Relaxed surfaces of Y2Ni (Pnma)

Miller indices refer to the conventional cell with roughly a = 7.0 Å, b = 4.7 Å, c = 8.7 Å. A slab's termination, or an adsorbate's site, needn't be the most stable one. Unless it was free, the lattice is the bulk crystal's, which may come from another functional.

A (010) slab (12 Ni and 24 Y atoms), relaxed in r2SCAN:
36
Lattice="6.9033 0 0 0 8.476 0 0 0 27.4045" pbc="T T F"
Y 6.169 0.841 7.358
Y 2.717 3.397 7.358
Y 6.59 5.581 7.68
Y 3.139 7.132 7.68
Ni 1.748 1.017 8.222
Ni 5.199 3.221 8.222
Ni 1.778 5.194 9.372
Ni 5.23 7.519 9.372
Y 3.775 1.352 9.928
Y 0.323 2.886 9.928
Y 4.351 4.964 10.097
Y 0.899 7.75 10.097
Y 5.997 0.813 12.508
Y 2.545 3.425 12.508
Y 6.793 5.607 12.524
Y 3.342 7.107 12.524
Ni 1.797 0.749 12.656
Ni 5.248 3.489 12.656
Ni 1.655 4.987 14.749
Ni 5.107 7.727 14.749
Y 3.562 1.369 14.881
Y 0.11 2.869 14.881
Y 4.358 5.051 14.896
Y 0.907 7.663 14.896
Y 6.004 0.726 17.307
Y 2.553 3.512 17.307
Y 6.58 5.59 17.476
Y 3.129 7.124 17.476
Ni 1.673 0.956 18.032
Ni 5.125 3.281 18.032
Ni 1.704 5.255 19.182
Ni 5.156 7.459 19.182
Y 3.765 1.343 19.725
Y 0.313 2.894 19.725
Y 4.186 5.079 20.047
Y 0.734 7.635 20.047

A (112) slab (16 Ni and 32 Y atoms), relaxed in r2SCAN:
48
Lattice="8.432 0 0 -2.8716 11.6059 0 0 0 25.9269" pbc="T T F"
Y 3.9 5.584 7.933
Y 7.438 2.429 8.345
Y 1.544 9.03 8.35
Ni 5.065 0.189 8.541
Ni 1.954 3.49 8.472
Y 6.317 7.911 8.461
Y 2.192 0.071 8.661
Y 0.558 5.611 9.018
Y 4.495 10.599 9.081
Ni 6.152 4.66 9.314
Y 4.223 2.56 9.424
Ni 3.56 7.783 9.581
Ni -0.797 9.2 10.24
Ni 7.576 0.863 10.949
Y 1.189 2.883 10.903
Y 1.962 11.332 11.238
Y 3.491 5.361 11.322
Y 6.824 6.329 11.379
Y 1.353 8.007 11.583
Y 6.357 3.037 11.818
Y 4.685 8.821 11.794
Y -1.442 11.296 12.023
Ni 3.512 1.969 12.136
Ni 0.678 5.281 12.421
Ni 4.883 6.325 13.506
Ni 2.049 9.637 13.791
Y 7.003 0.309 13.904
Y 0.875 2.785 14.133
Y -0.797 8.569 14.109
Y 4.207 3.598 14.344
Y -1.264 5.277 14.548
Y 2.07 6.245 14.605
Y 3.598 0.274 14.689
Y 4.371 8.723 15.024
Ni -2.016 10.743 14.978
Ni 6.358 2.406 15.686
Ni 2.001 3.822 16.346
Y 1.337 9.046 16.503
Ni -0.592 6.946 16.613
Y 1.065 1.007 16.846
Y 5.002 5.995 16.909
Y 3.368 11.535 17.266
Ni 0.496 11.417 17.386
Y -0.757 3.695 17.466
Ni 3.606 8.116 17.455
Y 4.016 2.576 17.577
Y -1.877 9.177 17.582
Y 1.66 6.022 17.994

A (210) slab (16 Ni and 32 Y atoms), relaxed in r2SCAN with the first 24 atoms held:
48
Lattice="8.476 0 0 0 11.8924 0 0 0 25.0357" pbc="T T F"
Y 1.387 0.958 10.495
Ni 0.736 3.955 10.461
Y 2.851 6.904 10.495
Ni 3.502 9.901 10.461
Y 3.487 3.542 11.039
Y 0.751 9.488 11.039
Y 4.989 0.465 11.186
Y 7.725 6.411 11.186
Y 7.089 3.05 11.73
Y 5.625 8.996 11.73
Ni 7.74 0.052 11.764
Ni 4.974 5.999 11.764
Ni 3.502 1.951 13.271
Y 1.387 4.9 13.305
Ni 0.736 7.898 13.271
Y 2.851 10.846 13.305
Y 0.751 1.539 13.85
Y 3.487 7.485 13.85
Y 4.989 4.408 13.996
Y 7.725 10.354 13.996
Y 5.625 1.046 14.541
Y 7.089 6.992 14.541
Ni 7.74 3.995 14.575
Ni 4.974 9.941 14.575
Y 2.786 3.038 7.734
Y 1.452 8.985 7.734
Ni 1.016 0.006 8.068
Ni 3.222 5.952 8.068
Y 7.623 2.32 8.309
Y 0.57 5.612 8.255
Y 5.091 8.266 8.309
Y 3.668 11.559 8.255
Y 5.539 4.987 9.027
Y 7.175 10.934 9.027
Ni 4.893 2.152 9.059
Ni 7.821 8.098 9.059
Y 2.937 2.963 16.008
Ni 3.583 5.798 15.976
Y 1.301 8.909 16.008
Ni 0.655 11.744 15.976
Y 0.853 5.63 16.727
Y 3.385 11.576 16.727
Y 7.906 2.337 16.78
Y 4.808 8.284 16.78
Ni 5.254 1.998 16.967
Ni 7.46 7.944 16.967
Y 5.69 4.911 17.302
Y 7.024 10.858 17.302
